Relaxed point defects in Sc2WO6 (P42/mnm)

Each is one defect in a periodic cell, named by the atoms that it adds and removes. Nearby atoms may have rearranged, and its site needn't be the most stable one. Unless it was free, the lattice is the bulk crystal's, which may come from another functional.

One O vacancy (O59Sc20W10, net moment 2 μB), relaxed in r2SCAN:
89
Lattice="0 4.7546 9.333 -4.7546 -9.5092 0 19.0184 14.2638 0" pbc="T T T"
O 1.352 -3.333 0.001
O 3.443 -1.361 0.011
O -0.914 -3.864 1.419
O 5.671 -0.856 1.434
O 1 -0.771 1.368
O 3.813 0.939 1.409
O 10.394 3.849 1.413
O 5.669 3.871 1.418
O 8.602 5.676 1.411
O 13.455 5.758 1.372
O 15.161 8.523 1.392
O 13.373 10.396 1.425
Sc 11.877 7.101 1.547
Sc 2.395 -2.296 1.562
Sc 7.148 2.391 1.551
Sc 16.525 11.784 1.614
Sc 2.584 2.582 1.688
Sc 0.003 0.02 3.047
O -1.453 -1.446 3.084
Sc 4.756 0.028 3.115
Sc 4.817 4.82 3.117
Sc 9.533 4.793 3.103
Sc 14.269 9.498 3.123
O 3.32 -1.457 3.239
O 6.223 1.505 3.23
O 1.539 1.55 3.224
O 8.047 3.294 3.231
O 11 6.237 3.224
O 6.245 6.292 3.215
O 12.78 8.05 3.21
O 15.711 10.91 3.207
O 3.345 3.363 3.307
O 1.057 -0.957 4.637
W 16.667 11.915 4.611
O 15.288 13.251 4.632
O 18.056 15.331 4.636
O -3.74 -5.761 4.693
O -0.974 -3.687 4.657
O 3.746 1.032 4.677
W 2.355 2.377 4.71
W 7.147 2.393 4.652
O 5.797 3.785 4.676
O 8.489 5.768 4.664
W 7.15 7.164 4.673
W 11.938 7.183 4.66
O 10.535 8.522 4.658
O 13.252 10.529 4.663
O 10.97 6.187 6.029
O -1.396 -1.366 6.069
O 1.502 1.52 6.146
O 3.305 3.316 6.109
O 8.043 3.273 6.095
O 6.224 6.275 6.087
O 12.772 8.033 6.12
O 8.055 8.051 6.096
O 10.987 10.998 6.088
Sc 0.039 0.043 6.187
Sc 9.507 4.717 6.198
Sc 4.747 4.786 6.212
Sc 9.529 9.531 6.217
O 15.781 11.023 6.156
Sc 14.338 9.612 6.262
Sc -2.208 -2.207 7.61
Sc 11.733 6.999 7.713
Sc 2.42 2.472 7.801
Sc 7.149 7.138 7.774
Sc 11.886 11.872 7.766
O 0.921 -0.877 7.904
O -0.912 0.91 7.896
O 5.67 3.898 7.895
O 0.986 3.967 7.945
O 8.621 5.643 7.879
O 3.819 5.685 7.929
O 10.401 8.595 7.897
O 8.607 10.429 7.904
O 13.434 10.497 7.939
O 15.158 13.294 7.914
O -1.362 -1.358 9.324
W 0.033 0.05 9.319
W 4.784 4.777 9.33
O 6.134 6.152 9.331
O 8.139 8.143 9.324
W 9.49 9.518 9.328
O 10.886 10.866 9.32
O 12.846 12.916 9.321
W 14.223 14.213 9.327
O 15.602 15.577 9.316
O 17.513 17.511 9.299
W 18.748 18.768 9.323
